Relaxed structures: Fm-3m NbN(100) on Im-3m W(100)

1 cell of NbN(100) on 1 of W(100), with [01-1] along [001]; the film is strained by +1.4% and +1.4% in the plane and −0.2% along its normal. The learned potential PET-MAD placed the film on the substrate, for up to three pairs of terminations. DFT then relaxed up to 6 Å on each side of the interface, with the rest of the substrate held and the rest of the film rigid, and the same atoms of each slab alone.

The strained slab of Fm-3m NbN(100) alone (6 N and 6 Nb atoms), relaxed in r2SCAN+rVV10:
12
Lattice="3.1589 0 0 0 3.1589 0 0 0 25.6" pbc="T T F"
N 0.004 0.452 7.146
Nb 1.584 2.037 7.477
Nb 3.158 0.286 9.43
N 1.579 1.866 9.583
N 0.002 0.442 11.633
Nb 1.582 2.069 11.837
Nb 3.157 0.026 13.888
N 1.577 1.605 13.888
N 0.003 0.032 16.044
Nb 1.581 1.61 16.212
Nb 0.003 0.03 18.133
N 1.585 1.611 18.401
